Relaxed structures from a DFT study of C at the coherent interface of Cu(111) with two sheets of h-BN

They can include metastable forms and reference structures, such as a clean host or a free molecule. Learned potentials proposed many of the starting structures, and made any amorphous part.

A slab (B24Cu83N24), relaxed in r2SCAN+rVV10 with the first 36 atoms held:
131
Lattice="7.5523 4.3603 0 -7.5523 4.3603 0 0 0 31.69" pbc="T T F"
B -1.234 2.165 9.799
B 1.283 2.165 9.799
N -2.493 2.892 9.792
N 0.024 2.892 9.792
N 2.542 2.892 9.792
B -5.011 4.345 9.799
B -2.493 4.345 9.799
B 0.024 4.345 9.799
B 2.542 4.345 9.799
B 5.059 4.345 9.799
N -6.269 5.072 9.792
N -3.752 5.072 9.792
N -1.234 5.072 9.792
N 1.283 5.072 9.792
N 3.8 5.072 9.792
N 6.318 5.072 9.792
B -3.752 6.525 9.799
B -1.234 6.525 9.799
B 1.283 6.525 9.799
B 3.8 6.525 9.799
N -2.493 7.252 9.792
N 0.024 7.252 9.792
N 2.542 7.252 9.792
B 0.024 8.705 9.799
Cu -2.493 2.892 12.914
Cu 0.024 2.892 12.914
Cu 2.542 2.892 12.914
Cu -6.269 5.072 12.914
Cu -3.752 5.072 12.914
Cu -1.234 5.072 12.914
Cu 1.283 5.072 12.914
Cu 3.8 5.072 12.914
Cu 6.318 5.072 12.914
Cu -2.493 7.252 12.914
Cu 0.024 7.252 12.914
Cu 2.542 7.252 12.914
B -1.221 0.717 6.496
N -3.738 2.171 6.493
N -1.221 2.171 6.493
N 1.297 2.171 6.493
B -4.997 2.898 6.496
B -2.48 2.898 6.496
B 0.038 2.898 6.496
B 2.555 2.898 6.496
N -7.515 4.351 6.493
N -4.997 4.351 6.493
N -2.48 4.351 6.493
N 0.038 4.351 6.493
N 2.555 4.351 6.493
N 5.073 4.351 6.493
B -6.256 5.078 6.496
B -3.738 5.078 6.496
B -1.221 5.078 6.496
B 1.296 5.078 6.496
B 3.814 5.078 6.496
N -3.738 6.531 6.493
N -1.221 6.531 6.493
N 1.296 6.531 6.493
B -2.48 7.258 6.496
B 0.038 7.258 6.496
Cu -1.234 2.164 14.947
Cu 1.283 2.164 14.948
Cu -5.011 4.345 14.948
Cu -2.493 4.344 14.947
Cu 0.024 4.345 14.947
Cu 2.541 4.345 14.947
Cu 5.058 4.344 14.947
Cu -3.753 6.524 14.948
Cu -1.235 6.525 14.947
Cu 1.283 6.526 14.947
Cu 3.801 6.525 14.947
Cu 0.024 8.705 14.947
Cu -2.488 1.44 16.997
Cu 0.03 1.44 17
Cu -6.265 3.622 17
Cu -3.747 3.62 16.998
Cu -1.228 3.621 16.997
Cu 1.287 3.621 16.998
Cu 3.804 3.621 16.997
Cu -5.006 5.801 17
Cu -2.489 5.8 16.997
Cu 0.028 5.802 16.997
Cu 2.547 5.803 16.997
Cu -1.23 7.981 16.998
Cu -2.487 2.892 19.05
Cu 1.286 5.076 19.05
Cu -1.23 0.711 19.056
Cu -5.007 2.895 19.056
Cu 0.029 2.893 19.056
Cu 2.543 2.893 19.055
Cu -6.267 5.073 19.061
Cu -3.75 5.072 19.055
Cu -1.231 5.074 19.052
Cu 3.804 5.073 19.052
Cu -2.493 7.252 19.051
Cu 0.026 7.256 19.056
Cu -3.744 2.169 21.105
Cu -1.223 2.163 21.11
Cu 1.287 2.165 21.121
Cu -7.522 4.348 21.121
Cu -5.009 4.348 21.121
Cu -2.487 4.343 21.105
Cu 0.032 4.349 21.105
Cu 5.062 4.343 21.107
Cu 2.543 4.351 21.105
Cu -3.755 6.523 21.11
Cu -1.234 6.529 21.107
Cu 1.287 6.536 21.11
Cu -2.483 1.443 23.149
Cu -1.226 3.619 23.147
Cu 3.806 3.619 23.148
Cu -2.49 5.803 23.148
Cu 0.034 5.805 23.149
Cu 2.547 5.805 23.147
Cu 0.052 1.43 23.198
Cu -6.262 3.646 23.198
Cu -3.751 3.627 23.157
Cu 1.291 3.614 23.157
Cu -5.023 5.791 23.197
Cu -1.22 7.987 23.159
Cu -2.485 2.893 25.192
Cu 0.021 2.913 25.166
Cu 2.555 2.911 25.167
Cu -3.728 5.073 25.167
Cu -1.23 5.076 25.198
Cu 1.289 5.078 25.192
Cu 3.806 5.074 25.198
Cu 6.304 5.073 25.168
Cu 0.019 7.239 25.168
Cu 2.559 7.238 25.166
Cu -2.491 7.253 25.194

A slab (B24CCu83N24), relaxed in r2SCAN+rVV10 with the first 36 atoms held:
132
Lattice="7.5523 4.3603 0 -7.5523 4.3603 0 0 0 31.69" pbc="T T F"
B -1.234 2.165 9.799
B 1.283 2.165 9.799
N -2.493 2.891 9.792
N 0.024 2.891 9.792
N 2.542 2.891 9.792
B -5.011 4.345 9.799
B -2.493 4.345 9.799
B 0.024 4.345 9.799
B 2.542 4.345 9.799
B 5.059 4.345 9.799
N -6.269 5.071 9.792
N -3.752 5.072 9.792
N -1.234 5.072 9.792
N 1.283 5.072 9.792
N 3.801 5.072 9.792
N 6.318 5.072 9.792
B -3.752 6.525 9.799
B -1.234 6.525 9.799
B 1.283 6.525 9.799
B 3.801 6.525 9.799
N -2.493 7.251 9.792
N 0.024 7.252 9.792
N 2.542 7.252 9.792
B 0.024 8.705 9.799
Cu -2.493 2.891 12.914
Cu 0.024 2.891 12.914
Cu 2.542 2.891 12.914
Cu -6.269 5.071 12.914
Cu -3.752 5.072 12.914
Cu -1.234 5.072 12.914
Cu 1.283 5.072 12.914
Cu 3.801 5.072 12.914
Cu 6.318 5.072 12.914
Cu -2.493 7.251 12.914
Cu 0.024 7.252 12.914
Cu 2.542 7.252 12.914
B -1.234 0.713 6.498
N -3.751 2.167 6.496
N -1.234 2.167 6.496
N 1.284 2.167 6.496
B -5.01 2.893 6.498
B -2.493 2.893 6.498
B 0.025 2.893 6.498
B 2.542 2.893 6.498
N -7.528 4.347 6.496
N -5.01 4.347 6.496
N -2.493 4.347 6.496
N 0.025 4.347 6.496
N 2.542 4.347 6.496
N 5.06 4.347 6.496
B -6.269 5.073 6.498
B -3.751 5.074 6.498
B -1.234 5.074 6.498
B 1.284 5.074 6.498
B 3.801 5.074 6.498
N -3.751 6.527 6.496
N -1.234 6.527 6.496
N 1.284 6.527 6.496
B -2.493 7.254 6.498
B 0.025 7.254 6.498
Cu -1.234 2.165 14.949
Cu 1.283 2.166 14.949
Cu -7.526 4.346 14.947
Cu -5.009 4.345 14.948
Cu -2.491 4.345 14.945
Cu 0.026 4.346 14.947
Cu 2.542 4.343 14.949
Cu 5.061 4.344 14.946
Cu -3.75 6.525 14.946
Cu -1.232 6.527 14.949
Cu 1.285 6.526 14.947
Cu 3.802 6.523 14.946
Cu -2.486 1.437 16.999
Cu 0.03 1.442 17.001
Cu -6.262 3.62 16.997
Cu -3.743 3.618 16.992
Cu -1.228 3.623 16.997
Cu 1.286 3.622 17.001
Cu 3.809 3.62 16.994
Cu -5.003 5.802 16.994
Cu -2.484 5.801 16.994
Cu 0.035 5.803 16.999
Cu 2.55 5.798 16.997
Cu -1.223 7.985 16.999
Cu -4.999 2.887 19.047
Cu 2.549 2.898 19.047
Cu -6.262 5.077 19.048
Cu -3.74 5.073 19.039
Cu -2.477 7.257 19.043
Cu -1.223 0.716 19.068
Cu -2.481 2.89 19.052
Cu 0.027 2.899 19.06
Cu -1.221 5.079 19.052
Cu 1.292 5.078 19.064
Cu 3.811 5.068 19.055
Cu 0.038 7.26 19.062
Cu -1.221 2.162 21.134
Cu 1.286 2.172 21.1
Cu -5 4.333 21.076
Cu -2.48 4.345 21.096
Cu 2.546 4.349 21.121
Cu 5.065 4.337 21.114
Cu -7.514 4.352 21.132
Cu 0.033 4.353 21.118
Cu -3.738 6.53 21.082
Cu -1.224 6.531 21.109
Cu 1.296 6.543 21.135
Cu 3.814 6.513 21.106
Cu -3.72 3.594 23.122
Cu -4.977 5.773 23.072
Cu -2.464 5.796 23.147
Cu 0.051 1.444 23.231
Cu -1.225 3.618 23.168
Cu 1.279 3.617 23.163
Cu 3.784 3.591 23.174
Cu -6.262 3.681 23.228
Cu 0.053 5.822 23.163
Cu 2.552 5.807 23.183
Cu 5.067 5.779 23.168
Cu -1.232 7.983 23.164
C -5.474 4.835 24.759
Cu 2.404 2.603 25.161
Cu -2.502 2.844 25.209
Cu -5.033 2.939 25.227
Cu -0.043 2.907 25.212
Cu -3.623 5.027 25.223
Cu 1.312 5.021 25.202
Cu 3.758 5.017 25.208
Cu 6.264 5.048 25.197
Cu -1.192 5.074 25.209
Cu -2.5 7.231 25.197
Cu 0.005 7.236 25.201

A slab (B24CCu84N24), relaxed in r2SCAN+rVV10 with the first 36 atoms held:
133
Lattice="7.5523 4.3603 0 -7.5523 4.3603 0 0 0 31.69" pbc="T T F"
B -1.234 2.165 9.799
B 1.283 2.165 9.799
N -2.493 2.891 9.792
N 0.024 2.891 9.792
N 2.542 2.891 9.792
B -5.011 4.345 9.799
B -2.493 4.345 9.799
B 0.024 4.345 9.799
B 2.542 4.345 9.799
B 5.059 4.345 9.799
N -6.269 5.071 9.792
N -3.752 5.072 9.792
N -1.234 5.072 9.792
N 1.283 5.072 9.792
N 3.801 5.072 9.792
N 6.318 5.072 9.792
B -3.752 6.525 9.799
B -1.234 6.525 9.799
B 1.283 6.525 9.799
B 3.801 6.525 9.799
N -2.493 7.251 9.792
N 0.024 7.252 9.792
N 2.542 7.252 9.792
B 0.024 8.705 9.799
Cu -2.493 2.891 12.914
Cu 0.024 2.891 12.914
Cu 2.542 2.891 12.914
Cu -6.269 5.071 12.914
Cu -3.752 5.072 12.914
Cu -1.234 5.072 12.914
Cu 1.283 5.072 12.914
Cu 3.801 5.072 12.914
Cu 6.318 5.072 12.914
Cu -2.493 7.251 12.914
Cu 0.024 7.252 12.914
Cu 2.542 7.252 12.914
C -0.841 2.396 4.97
B 0.047 2.907 6.171
N -1.282 2.14 6.463
N 1.295 2.144 6.466
B -2.568 2.892 6.522
B 2.525 2.874 6.509
N -2.515 4.329 6.516
N 2.522 4.335 6.503
N 0.01 4.369 6.466
B 6.279 5.01 6.522
B -6.28 5.074 6.512
B -3.775 5.061 6.544
B -1.239 5.065 6.513
B 1.258 5.07 6.509
B 3.766 5.054 6.535
B 0.001 7.241 6.543
N -0.002 8.697 6.516
N -5.03 4.333 6.559
N 5.027 4.322 6.559
N -3.767 6.508 6.556
N -1.256 6.517 6.559
N 1.258 6.524 6.556
N 3.763 6.512 6.559
B -2.517 7.228 6.561
B 2.507 7.246 6.561
Cu -1.234 2.165 14.948
Cu 1.283 2.165 14.947
Cu -5.011 4.345 14.948
Cu -2.493 4.345 14.947
Cu 0.024 4.345 14.947
Cu 2.542 4.345 14.947
Cu 5.059 4.345 14.948
Cu -3.752 6.525 14.948
Cu -1.234 6.525 14.948
Cu 1.283 6.525 14.947
Cu 3.8 6.525 14.948
Cu 0.024 8.705 14.948
Cu -2.488 1.441 16.998
Cu 0.03 1.441 16.998
Cu -6.264 3.621 16.998
Cu -3.746 3.621 16.998
Cu -1.229 3.621 16.998
Cu 1.289 3.621 16.998
Cu 3.806 3.621 16.998
Cu -5.005 5.802 16.998
Cu -2.488 5.802 16.998
Cu 0.03 5.801 16.998
Cu 2.547 5.802 16.998
Cu -1.229 7.982 16.998
Cu -1.231 0.714 19.055
Cu -5.007 2.894 19.055
Cu -2.489 2.894 19.055
Cu 0.028 2.894 19.055
Cu 2.546 2.894 19.055
Cu -6.265 5.074 19.055
Cu -3.748 5.074 19.055
Cu -1.231 5.074 19.055
Cu 1.287 5.074 19.055
Cu 3.804 5.074 19.055
Cu -2.489 7.254 19.055
Cu 0.028 7.254 19.055
Cu -3.748 2.167 21.112
Cu -1.23 2.167 21.112
Cu 1.287 2.167 21.112
Cu -7.524 4.347 21.112
Cu -5.007 4.347 21.112
Cu -2.489 4.347 21.112
Cu 0.028 4.347 21.112
Cu 2.546 4.347 21.112
Cu 5.063 4.347 21.112
Cu -3.748 6.527 21.112
Cu -1.231 6.527 21.112
Cu 1.287 6.527 21.112
Cu -2.484 1.443 23.163
Cu 0.034 1.443 23.163
Cu -6.26 3.624 23.163
Cu -3.743 3.624 23.163
Cu -1.225 3.624 23.163
Cu 1.292 3.624 23.163
Cu 3.81 3.624 23.163
Cu -5.001 5.804 23.163
Cu -2.484 5.804 23.163
Cu 0.033 5.804 23.163
Cu 2.551 5.804 23.163
Cu -1.225 7.984 23.163
Cu -1.226 0.716 25.202
Cu -5.002 2.896 25.202
Cu -2.485 2.896 25.202
Cu 0.033 2.896 25.202
Cu 2.55 2.896 25.202
Cu -6.261 5.077 25.202
Cu -3.743 5.077 25.202
Cu -1.226 5.077 25.202
Cu 1.292 5.077 25.202
Cu 3.809 5.077 25.202
Cu -2.485 7.257 25.202
Cu 0.033 7.257 25.202
